Relaxed structures from a DFT study of Te on Ge's site at the coherent twin boundary on (111) in Ge (Fd-3m)

They can include metastable forms, forms that only their symmetry keeps from distorting, and reference structures, such as a clean host or a free molecule. Many lattices were held, and may come from another functional. Learned potentials proposed many of the starting structures, and made any amorphous part.

A periodic cell with the fault and a point defect at one site (239 Ge and 1 Te atoms), relaxed in r2SCAN:
240
Lattice="12.0491 -6.9566 0 0 13.9131 0 0 0 32.8123" pbc="T T T"
Ge 10.023 -3.471 2.44
Ge 4.016 -0.157 2.377
Ge 8.04 -0.005 2.442
Ge 12.032 0.009 2.44
Ge 10.054 3.487 2.44
Ge 1.871 3.557 2.377
Ge 6.157 3.555 2.377
Ge 4.015 6.966 2.442
Ge 8.046 6.964 2.44
Ge 12.04 6.952 2.442
Ge 2.006 10.417 2.44
Ge 6.023 10.417 2.44
Ge 12.009 -4.649 3.279
Ge 6.054 -1.188 3.279
Ge 10.042 -1.161 3.283
Ge 8.071 2.308 3.279
Ge 12.047 2.319 3.279
Ge 1.997 5.838 3.279
Ge 6.033 5.836 3.279
Ge 10.038 5.796 3.283
Ge 4.015 9.278 3.283
Ge 8.031 9.274 3.279
Ge 1.978 12.725 3.28
Te 4.014 2.318 3.458
Ge 8.032 -4.637 5.736
Ge 12.024 -4.634 5.732
Ge 6.033 -1.183 5.732
Ge 10.04 -1.159 5.741
Ge 8.056 2.323 5.732
Ge 1.99 5.818 5.732
Ge 6.039 5.817 5.732
Ge 10.039 5.797 5.741
Ge -0.001 9.277 5.735
Ge 4.015 9.276 5.741
Ge 1.998 12.732 5.733
Ge 4.015 -2.319 6.565
Ge 8.04 -2.331 6.558
Ge 12.047 -2.318 6.565
Ge 1.917 1.108 6.575
Ge 6.116 1.106 6.574
Ge 10.054 1.16 6.557
Ge 8.032 4.638 6.566
Ge 12.04 4.626 6.557
Ge 4.014 4.745 6.574
Ge 2 8.13 6.557
Ge 6.031 8.129 6.557
Ge 10.025 8.115 6.557
Ge 4.017 2.32 6.765
Ge 4.016 -2.307 9.049
Ge 8.043 -2.331 9.037
Ge 10.056 1.157 9.037
Ge 0.008 4.633 9.049
Ge 8.023 4.633 9.049
Ge 12.037 4.626 9.037
Ge 2.002 8.133 9.037
Ge 6.029 8.132 9.037
Ge 10.023 8.113 9.037
Ge 1.911 1.104 9.062
Ge 6.121 1.103 9.061
Ge 4.014 4.751 9.061
Ge 4.016 2.319 9.538
Ge 8.031 -4.637 9.853
Ge 12.009 -4.641 9.888
Ge 6.046 -1.192 9.888
Ge 10.045 -1.162 9.852
Ge 8.07 2.316 9.887
Ge 12.048 2.32 9.852
Ge 1.99 5.834 9.888
Ge 6.039 5.832 9.887
Ge 10.034 5.794 9.853
Ge 4.015 9.281 9.852
Ge 1.984 12.722 9.888
Ge 4.018 2.32 12.125
Ge 8.034 -4.636 12.312
Ge 12.044 -4.626 12.335
Ge 6.019 -1.168 12.335
Ge 10.04 -1.157 12.312
Ge 8.038 2.331 12.334
Ge 1.997 5.798 12.335
Ge 6.037 5.798 12.334
Ge 10.043 5.799 12.312
Ge 0.001 9.277 12.311
Ge 4.017 9.275 12.312
Ge 2.016 12.745 12.335
Ge 10.034 -3.473 13.137
Ge 0.001 0.001 13.126
Ge 4.017 0.041 13.096
Ge 8.031 0.002 13.126
Ge 12.042 0.004 13.137
Ge 2.043 3.459 13.096
Ge 5.99 3.459 13.096
Ge 10.047 3.483 13.136
Ge 4.016 6.956 13.126
Ge 8.039 6.961 13.137
Ge 2.009 10.428 13.137
Ge 6.024 10.428 13.137
Ge 10.038 -3.474 15.591
Ge 0.003 0.002 15.583
Ge 4.018 0.007 15.558
Ge 8.033 0.002 15.584
Ge 12.045 0.003 15.591
Ge 2.015 3.476 15.558
Ge 6.021 3.476 15.558
Ge 10.047 3.483 15.591
Ge 4.018 6.956 15.584
Ge 8.04 6.96 15.591
Ge 2.011 10.43 15.591
Ge 6.025 10.43 15.591
Ge 10.045 -5.794 16.404
Ge 4.017 -2.312 16.391
Ge 8.03 -2.316 16.404
Ge 2.013 1.162 16.39
Ge 6.021 1.163 16.391
Ge 10.038 1.162 16.404
Ge 0.007 4.635 16.39
Ge 4.017 4.633 16.391
Ge 8.028 4.635 16.39
Ge 2.009 8.112 16.404
Ge 6.026 8.112 16.404
Ge 0.005 11.597 16.404
Ge 4.018 -2.317 18.849
Ge 2.011 1.16 18.849
Ge 6.025 1.16 18.849
Ge 0.003 4.637 18.849
Ge 4.018 4.636 18.849
Ge 8.033 4.637 18.849
Ge 10.045 -5.796 18.859
Ge 8.033 -2.318 18.859
Ge 10.041 1.161 18.859
Ge 2.01 8.114 18.859
Ge 6.026 8.114 18.859
Ge 0.004 11.595 18.859
Ge 8.034 -4.638 19.672
Ge 2.012 -1.158 19.67
Ge 6.023 -1.158 19.67
Ge 10.043 -1.16 19.67
Ge 0.004 2.32 19.67
Ge 4.017 2.319 19.668
Ge 8.031 2.32 19.67
Ge 2.01 5.794 19.67
Ge 6.025 5.794 19.67
Ge 10.041 5.796 19.67
Ge 0.001 9.275 19.672
Ge 4.018 9.277 19.67
Ge 8.035 -4.638 22.125
Ge 2.012 -1.159 22.124
Ge 6.026 -1.159 22.124
Ge 10.044 -1.16 22.124
Ge 0.004 2.319 22.124
Ge 4.018 2.318 22.123
Ge 8.034 2.319 22.124
Ge 2.011 5.795 22.124
Ge 6.027 5.795 22.124
Ge 10.042 5.796 22.124
Ge 0.002 9.275 22.125
Ge 4.018 9.276 22.124
Ge 6.026 -3.478 22.944
Ge 10.043 -3.479 22.944
Ge 0.002 -0.001 22.942
Ge 4.018 0 22.946
Ge 8.034 -0.001 22.942
Ge 2.011 3.477 22.946
Ge 6.025 3.477 22.946
Ge 10.042 3.477 22.944
Ge 0.002 6.956 22.944
Ge 4.018 6.956 22.942
Ge 8.034 6.956 22.944
Ge 2.009 10.435 22.944
Ge 6.025 -3.48 25.421
Ge 10.042 -3.479 25.421
Ge 0.001 -0.001 25.419
Ge 4.017 -0.001 25.423
Ge 8.033 -0.001 25.419
Ge 2.009 3.477 25.423
Ge 6.025 3.477 25.423
Ge 10.042 3.478 25.421
Ge 0.001 6.956 25.421
Ge 4.017 6.955 25.419
Ge 8.034 6.956 25.421
Ge 2.009 10.434 25.421
Ge 8.035 -4.638 26.242
Ge 2.01 -1.16 26.241
Ge 6.027 -1.16 26.241
Ge 10.041 -1.159 26.239
Ge 0.002 2.318 26.241
Ge 4.018 2.318 26.244
Ge 8.035 2.318 26.241
Ge 2.01 5.797 26.241
Ge 6.026 5.797 26.241
Ge 10.044 5.798 26.24
Ge 0.002 9.275 26.242
Ge 4.018 9.273 26.24
Ge 8.033 -4.639 28.697
Ge 12.047 -4.638 28.695
Ge 6.025 -1.163 28.695
Ge 10.037 -1.158 28.692
Ge 4.016 2.318 28.699
Ge 8.035 2.319 28.695
Ge 2.006 5.797 28.695
Ge 6.026 5.797 28.694
Ge 10.045 5.798 28.692
Ge 0 9.274 28.697
Ge 4.016 9.27 28.692
Ge 2.008 12.75 28.695
Ge 10.042 -5.798 29.514
Ge 8.033 -2.32 29.514
Ge 12.045 -2.317 29.506
Ge 2.007 1.157 29.509
Ge 6.027 1.157 29.508
Ge 10.042 1.159 29.513
Ge 4.017 4.639 29.508
Ge 8.038 4.64 29.506
Ge 2.009 8.115 29.514
Ge 6.025 8.115 29.513
Ge 0.001 11.593 29.514
Ge 4.017 11.588 29.506
Ge 10.039 -5.796 31.971
Ge 8.031 -2.321 31.971
Ge 12.034 -2.312 31.963
Ge 1.994 1.151 31.966
Ge 6.037 1.151 31.965
Ge 10.041 1.16 31.971
Ge 8.046 4.645 31.963
Ge 4.016 4.653 31.965
Ge 2.005 8.115 31.971
Ge 6.025 8.115 31.971
Ge 0 11.592 31.971
Ge 4.015 11.577 31.964
Ge 4.016 -0.005 32.748
Ge 2.004 3.48 32.748
Ge 6.029 3.481 32.747
Ge 10.037 -3.479 32.796
Ge 8.041 -0.005 32.797
Ge 12.047 0.003 32.795
Ge 10.044 3.477 32.795
Ge 4.016 6.966 32.797
Ge 8.034 6.959 32.795
Ge 12.04 6.951 32.797
Ge 2.006 10.432 32.796
Ge 6.027 10.431 32.795

A periodic cell with the fault and a point defect at one site (239 Ge and 1 Te atoms), relaxed in r2SCAN:
240
Lattice="12.0491 -6.9566 0 0 13.9131 0 0 0 32.8123" pbc="T T T"
Ge 10.066 -3.472 -0.001
Ge 0.008 6.933 -0.002
Ge 1.023 4.049 2.044
Ge 4.046 -0.152 2.407
Ge 8.069 -0.017 2.441
Ge 6.17 3.531 2.408
Ge 10.028 3.513 2.441
Ge 12.046 6.941 2.444
Ge 4.03 6.97 2.444
Ge 8.032 6.978 2.444
Ge 1.991 10.429 2.444
Ge 5.99 10.427 2.441
Ge 10.01 -3.513 2.466
Ge 0.018 7.002 2.465
Te 3.864 2.407 3.212
Ge 12.014 -4.684 3.299
Ge 6.08 -1.183 3.283
Ge 10.079 -1.178 3.256
Ge 8.081 2.286 3.285
Ge 12.015 2.362 3.267
Ge 6.037 5.826 3.276
Ge 10.029 5.812 3.266
Ge 2.033 5.853 3.299
Ge 3.998 9.281 3.267
Ge 7.98 9.285 3.269
Ge 1.993 12.734 3.277
Ge 12.041 -4.644 5.741
Ge 6.034 -1.182 5.736
Ge 10.044 -1.16 5.714
Ge 8.058 2.323 5.738
Ge 2.01 5.808 5.741
Ge 6.04 5.798 5.733
Ge 10.047 5.802 5.724
Ge 0.003 9.288 5.723
Ge 4.015 9.268 5.724
Ge 8.025 9.268 5.724
Ge 2.015 12.741 5.733
Ge 4.046 2.302 5.887
Ge 0.002 4.638 6.55
Ge 8.049 -2.33 6.554
Ge 1.989 1.141 6.571
Ge 6.081 1.128 6.572
Ge 10.061 1.154 6.554
Ge 8.046 4.642 6.557
Ge 4.025 4.666 6.57
Ge 2.008 8.125 6.562
Ge 6.024 8.117 6.559
Ge 10.034 8.114 6.562
Ge 0 11.596 6.558
Ge 4.022 11.583 6.557
Ge 4.02 -2.32 9.036
Ge 8.038 -2.322 9.032
Ge 2.009 1.158 9.048
Ge 10.047 1.158 9.032
Ge 0.002 4.638 9.028
Ge 4.02 4.64 9.047
Ge 8.037 4.638 9.036
Ge 2.006 8.127 9.036
Ge 6.02 8.116 9.036
Ge 10.031 8.115 9.036
Ge 0 11.6 9.036
Ge 6.035 1.155 9.05
Ge 12.042 -4.637 9.853
Ge 6.03 -1.167 9.859
Ge 10.044 -1.161 9.854
Ge 4.02 2.317 9.859
Ge 8.042 2.32 9.859
Ge 12.047 2.324 9.858
Ge 2.005 5.803 9.852
Ge 6.03 5.798 9.859
Ge 10.041 5.798 9.86
Ge 4.015 9.276 9.86
Ge 8.028 9.275 9.858
Ge 2.011 12.75 9.859
Ge 8.032 -4.637 12.311
Ge 2.011 -1.16 12.313
Ge 6.028 -1.162 12.313
Ge 10.044 -1.16 12.309
Ge 0.001 2.319 12.308
Ge 4.02 2.318 12.315
Ge 8.037 2.319 12.313
Ge 2.01 5.798 12.307
Ge 6.027 5.797 12.313
Ge 10.042 5.797 12.313
Ge 0 9.278 12.311
Ge 4.018 9.276 12.313
Ge 6.025 -3.48 13.131
Ge 10.041 -3.479 13.125
Ge 0.001 0 13.126
Ge 4.019 -0.002 13.128
Ge 8.036 -0.001 13.126
Ge 2.008 3.479 13.124
Ge 6.028 3.478 13.128
Ge 10.043 3.479 13.131
Ge 0.001 6.957 13.125
Ge 4.017 6.956 13.126
Ge 8.034 6.957 13.127
Ge 2.009 10.434 13.128
Ge 6.026 -3.479 15.586
Ge 10.042 -3.479 15.582
Ge 0.001 0 15.582
Ge 4.018 0 15.584
Ge 8.035 -0.001 15.583
Ge 2.009 3.478 15.582
Ge 6.026 3.477 15.584
Ge 10.042 3.478 15.586
Ge 0.001 6.956 15.582
Ge 4.017 6.956 15.582
Ge 8.034 6.957 15.583
Ge 2.009 10.435 15.584
Ge 10.041 -5.798 16.4
Ge 4.016 -2.32 16.399
Ge 8.034 -2.32 16.4
Ge 2.009 1.159 16.399
Ge 6.026 1.158 16.4
Ge 10.042 1.158 16.4
Ge 0 4.637 16.399
Ge 4.016 4.637 16.399
Ge 8.033 4.638 16.399
Ge 2.008 8.115 16.4
Ge 6.024 8.115 16.4
Ge 0 11.594 16.4
Ge 10.041 -5.798 18.856
Ge 4.016 -2.319 18.855
Ge 8.033 -2.319 18.857
Ge 2.008 1.159 18.856
Ge 6.024 1.159 18.857
Ge 10.041 1.158 18.856
Ge 0 4.637 18.856
Ge 4.016 4.637 18.856
Ge 8.032 4.638 18.854
Ge 2.009 8.115 18.856
Ge 6.025 8.115 18.856
Ge 0 11.594 18.856
Ge 2.008 -1.161 19.672
Ge 6.023 -1.161 19.67
Ge 10.041 -1.161 19.673
Ge -0.001 2.318 19.672
Ge 4.015 2.318 19.673
Ge 8.032 2.319 19.67
Ge 2.007 5.796 19.672
Ge 6.024 5.796 19.672
Ge 10.04 5.796 19.671
Ge -0.001 9.275 19.671
Ge 4.016 9.275 19.671
Ge 8.032 9.275 19.671
Ge 8.033 -4.638 22.125
Ge 2.009 -1.161 22.125
Ge 6.022 -1.161 22.123
Ge 10.041 -1.16 22.127
Ge 0.001 2.317 22.126
Ge 4.016 2.318 22.126
Ge 8.032 2.32 22.123
Ge 2.009 5.796 22.126
Ge 6.026 5.796 22.125
Ge 10.041 5.794 22.124
Ge 0 9.275 22.125
Ge 4.018 9.276 22.124
Ge 6.025 -3.479 22.948
Ge 10.04 -3.48 22.946
Ge 4.015 -0.001 22.947
Ge 8.027 0.001 22.937
Ge 2.008 3.477 22.948
Ge 6.024 3.477 22.947
Ge 10.04 3.476 22.947
Ge 0 6.956 22.946
Ge 4.018 6.957 22.942
Ge 8.034 6.956 22.944
Ge 12.048 6.953 22.942
Ge 2.008 10.432 22.944
Ge 6.024 -3.478 25.426
Ge 10.04 -3.479 25.423
Ge 4.014 -0.001 25.425
Ge 8.023 0.004 25.41
Ge 2.007 3.478 25.425
Ge 6.023 3.478 25.425
Ge 10.039 3.476 25.425
Ge -0.001 6.955 25.423
Ge 4.019 6.959 25.418
Ge 8.035 6.958 25.42
Ge 12.047 6.951 25.417
Ge 2.006 10.43 25.42
Ge 8.034 -4.638 26.246
Ge 6.023 -1.158 26.245
Ge 10.028 -1.153 26.224
Ge 0 2.312 26.239
Ge 4.016 2.318 26.246
Ge 8.031 2.318 26.245
Ge 2.014 5.8 26.239
Ge 6.028 5.8 26.237
Ge 10.041 5.796 26.244
Ge -0.001 9.274 26.245
Ge 4.016 9.275 26.244
Ge 2.007 12.748 26.237
Ge 8.033 -4.636 28.702
Ge 12.044 -4.633 28.69
Ge 6.022 -1.162 28.702
Ge 10.022 -1.15 28.667
Ge 4.013 2.32 28.703
Ge 8.033 2.32 28.702
Ge 12.047 2.316 28.701
Ge 2 5.797 28.69
Ge 6.023 5.804 28.69
Ge 10.04 5.799 28.7
Ge 4.013 9.273 28.7
Ge 2 12.75 28.69
Ge 10.043 -5.796 29.519
Ge 8.033 -2.317 29.517
Ge 12.021 -2.303 29.47
Ge 2.003 1.153 29.505
Ge 6.024 1.159 29.515
Ge 10.039 1.157 29.517
Ge 4.019 4.645 29.505
Ge 8.029 4.642 29.511
Ge 12.046 4.636 29.518
Ge 2.007 8.113 29.518
Ge 6.025 8.119 29.518
Ge 4.01 11.595 29.51
Ge 0.011 4.631 31.92
Ge 10.041 -5.787 31.979
Ge 8.049 -2.332 31.979
Ge 2.01 1.147 31.961
Ge 6.043 1.149 31.976
Ge 10.06 1.152 31.979
Ge 4.028 4.643 31.961
Ge 8.049 4.645 31.972
Ge 2 8.111 31.979
Ge 6.023 8.113 31.978
Ge 0.002 11.597 31.978
Ge 4.019 11.576 31.972
Ge 2.029 3.467 32.731
Ge 6.031 -3.481 32.794
Ge 0 0.001 32.796
Ge 4.024 -0.01 32.764
Ge 8.051 -0.01 32.793
Ge 6.038 3.478 32.764
Ge 10.046 3.474 32.794
Ge 4.016 6.957 32.796
Ge 8.035 6.961 32.797
Ge 2.007 10.432 32.797

A periodic cell with the fault and a point defect at one site (239 Ge and 1 Te atoms), relaxed in r2SCAN:
240
Lattice="12.0491 -6.9566 0 0 13.9131 0 0 0 32.8123" pbc="T T T"
Ge 4.015 -0.27 2.344
Ge 1.775 3.611 2.345
Ge 6.279 3.625 2.335
Ge 10.026 -3.469 2.44
Ge 8.041 -0.004 2.436
Ge 12.033 0.018 2.436
Ge 10.066 3.484 2.439
Ge 4.017 6.966 2.436
Ge 8.05 6.975 2.439
Ge 12.039 6.951 2.434
Ge 2.009 10.417 2.44
Ge 6.033 10.412 2.436
Ge 11.996 -4.655 3.28
Ge 8.035 -4.636 3.271
Ge 6.062 -1.202 3.279
Ge 10.049 -1.159 3.269
Te 4.028 2.325 3.258
Ge 8.092 2.305 3.28
Ge 10.034 5.793 3.272
Ge 1.99 5.851 3.279
Ge 6.042 5.856 3.28
Ge 0.003 9.276 3.271
Ge 4.021 9.283 3.269
Ge 1.966 12.716 3.28
Ge 12.039 -4.63 5.739
Ge 6.013 -1.174 5.738
Ge 10.033 -1.156 5.728
Ge 8.036 2.328 5.739
Ge 12.046 2.318 5.729
Ge 1.989 5.796 5.738
Ge 6.033 5.797 5.739
Ge 10.042 5.798 5.73
Ge 4.015 9.267 5.728
Ge 8.03 9.274 5.729
Ge 2.009 12.741 5.739
Ge 4.013 2.318 5.989
Ge 8.032 -2.322 6.557
Ge 12.035 -2.316 6.567
Ge 1.965 1.135 6.598
Ge 6.062 1.132 6.597
Ge 10.041 1.16 6.561
Ge 8.038 4.642 6.568
Ge 12.045 4.633 6.559
Ge 4.011 4.685 6.597
Ge 2.004 8.117 6.557
Ge 6.025 8.117 6.561
Ge 10.034 8.115 6.559
Ge 4.011 11.581 6.567
Ge 10.041 -5.795 9.037
Ge 4.018 -2.318 9.048
Ge 8.034 -2.318 9.034
Ge 10.044 1.162 9.039
Ge 0.001 4.639 9.048
Ge 8.034 4.639 9.048
Ge 2.009 8.118 9.035
Ge 6.028 8.119 9.039
Ge 0.002 11.594 9.037
Ge 1.995 1.152 9.068
Ge 6.043 1.152 9.067
Ge 4.019 4.658 9.067
Ge 8.035 -4.635 9.856
Ge 12.04 -4.632 9.872
Ge 6.028 -1.168 9.87
Ge 10.04 -1.157 9.858
Ge 4.018 2.321 9.85
Ge 8.044 2.324 9.873
Ge 2.002 5.805 9.87
Ge 6.034 5.806 9.873
Ge 10.044 5.799 9.856
Ge 0.002 9.277 9.856
Ge 4.017 9.274 9.858
Ge 2.008 12.744 9.872
Ge 8.033 -4.637 12.311
Ge 12.044 -4.635 12.321
Ge 6.022 -1.164 12.32
Ge 10.038 -1.159 12.312
Ge 4.016 2.319 12.309
Ge 8.035 2.322 12.322
Ge 2.002 5.798 12.32
Ge 6.028 5.799 12.322
Ge 10.04 5.797 12.311
Ge 0 9.276 12.311
Ge 4.015 9.274 12.312
Ge 2.008 12.749 12.321
Ge 10.036 -3.477 13.132
Ge 4.015 0.001 13.128
Ge 8.03 -0.001 13.13
Ge 12.044 0.002 13.131
Ge 2.008 3.477 13.129
Ge 6.022 3.478 13.13
Ge 10.043 3.48 13.131
Ge 4.014 6.956 13.13
Ge 8.035 6.959 13.131
Ge 12.047 6.956 13.129
Ge 2.006 10.43 13.132
Ge 6.023 10.43 13.131
Ge 10.036 -3.479 15.587
Ge 4.014 -0.001 15.584
Ge 8.03 -0.001 15.586
Ge 12.044 0 15.585
Ge 2.006 3.477 15.584
Ge 6.021 3.477 15.585
Ge 10.041 3.478 15.586
Ge 4.014 6.955 15.586
Ge 8.033 6.957 15.585
Ge 12.046 6.955 15.585
Ge 2.005 10.431 15.587
Ge 6.022 10.431 15.585
Ge 8.028 -2.32 16.402
Ge 12.045 -2.32 16.397
Ge 2.005 1.158 16.4
Ge 6.021 1.158 16.401
Ge 10.037 1.159 16.401
Ge 4.013 4.636 16.401
Ge 8.03 4.637 16.397
Ge 12.047 4.636 16.402
Ge 2.004 8.113 16.402
Ge 6.022 8.113 16.401
Ge 10.039 8.115 16.403
Ge 4.013 11.592 16.397
Ge 8.028 -2.321 18.857
Ge 12.045 -2.321 18.852
Ge 2.005 1.157 18.856
Ge 6.02 1.157 18.856
Ge 10.037 1.158 18.857
Ge 4.013 4.635 18.856
Ge 8.03 4.636 18.852
Ge 12.046 4.636 18.858
Ge 2.004 8.112 18.857
Ge 6.021 8.113 18.856
Ge 10.038 8.114 18.858
Ge 4.013 11.591 18.852
Ge 12.045 -4.639 19.669
Ge 6.018 -1.162 19.67
Ge 10.036 -1.162 19.669
Ge 4.011 2.316 19.671
Ge 8.028 2.317 19.668
Ge 12.044 2.316 19.671
Ge 2.003 5.792 19.67
Ge 6.021 5.793 19.668
Ge 10.036 5.794 19.671
Ge 4.012 9.273 19.669
Ge 8.028 9.273 19.671
Ge 2.005 12.75 19.669
Ge 12.046 -4.639 22.12
Ge 6.019 -1.162 22.121
Ge 10.038 -1.162 22.121
Ge 4.013 2.316 22.125
Ge 8.029 2.318 22.12
Ge 12.046 2.316 22.123
Ge 2.004 5.793 22.121
Ge 6.023 5.793 22.12
Ge 10.037 5.795 22.123
Ge 4.013 9.273 22.121
Ge 8.029 9.273 22.123
Ge 2.007 12.751 22.12
Ge 10.037 -3.481 22.94
Ge 4.012 -0.003 22.943
Ge 8.027 -0.001 22.933
Ge 12.045 -0.003 22.941
Ge 2.004 3.475 22.943
Ge 6.021 3.475 22.942
Ge 10.037 3.475 22.941
Ge 4.013 6.951 22.933
Ge 8.028 6.954 22.941
Ge 12.047 6.955 22.934
Ge 2.004 10.432 22.94
Ge 6.02 10.432 22.941
Ge 10.04 -3.48 25.417
Ge 0.004 0.002 25.407
Ge 4.016 -0.002 25.42
Ge 8.029 0.002 25.407
Ge 2.007 3.478 25.42
Ge 6.025 3.477 25.418
Ge 10.041 3.477 25.417
Ge -0.001 6.956 25.417
Ge 4.017 6.951 25.407
Ge 8.032 6.956 25.417
Ge 2.008 10.434 25.416
Ge 6.024 10.433 25.417
Ge 8.033 -4.638 26.237
Ge 2.007 -1.16 26.235
Ge 6.027 -1.16 26.234
Ge 10.035 -1.157 26.227
Ge -0.001 2.317 26.235
Ge 4.016 2.318 26.237
Ge 8.033 2.317 26.234
Ge 2.01 5.798 26.234
Ge 6.024 5.797 26.234
Ge 10.047 5.8 26.226
Ge 0 9.275 26.236
Ge 4.016 9.268 26.227
Ge 12.044 -4.639 28.688
Ge 6.024 -1.164 28.687
Ge 10.03 -1.156 28.678
Ge 4.015 2.317 28.694
Ge 8.033 2.318 28.687
Ge 12.048 2.317 28.691
Ge 2.005 5.798 28.687
Ge 6.024 5.797 28.687
Ge 10.049 5.801 28.677
Ge 4.015 9.263 28.678
Ge 8.031 9.274 28.692
Ge 2.005 12.749 28.688
Ge 8.033 -2.32 29.508
Ge 12.037 -2.314 29.486
Ge 2.005 1.157 29.504
Ge 6.026 1.156 29.504
Ge 10.039 1.158 29.507
Ge 4.015 4.639 29.504
Ge 8.044 4.643 29.485
Ge 12.048 4.636 29.508
Ge 2.008 8.115 29.508
Ge 6.023 8.114 29.508
Ge 10.039 8.114 29.508
Ge 4.015 11.58 29.486
Ge 12.029 -2.307 31.942
Ge 8.052 4.649 31.94
Ge 4.017 11.57 31.942
Ge 8.033 -2.326 31.969
Ge 1.99 1.148 31.966
Ge 6.036 1.15 31.966
Ge 10.041 1.16 31.968
Ge 12.047 4.631 31.969
Ge 4.014 4.652 31.966
Ge 2.002 8.118 31.968
Ge 6.025 8.116 31.968
Ge 10.034 8.117 31.969
Ge 4.013 -0.022 32.735
Ge 1.988 3.485 32.735
Ge 6.043 3.488 32.73
Ge 10.043 -3.479 32.794
Ge 8.04 -0.008 32.79
Ge 12.047 -0.001 32.792
Ge 10.037 3.476 32.794
Ge 12.034 6.948 32.789
Ge 4.013 6.966 32.79
Ge 8.029 6.954 32.794
Ge 2.009 10.436 32.793
Ge 6.024 10.433 32.793
